Relaxed crystal structures

ThFeAsN (P4/nmm), relaxed in BEEF-vdW:
{"group": "P4/nmm", "origin": 2, "cell": {"a": 4.082, "c": 8.613}, "sites": [["Th", "2c", 0.25, 0.25, 0.3653], ["Fe", "2a", 0.75, 0.25, 0], ["As", "2c", 0.25, 0.25, 0.8477], ["N", "2b", 0.75, 0.25, 0.5]]}
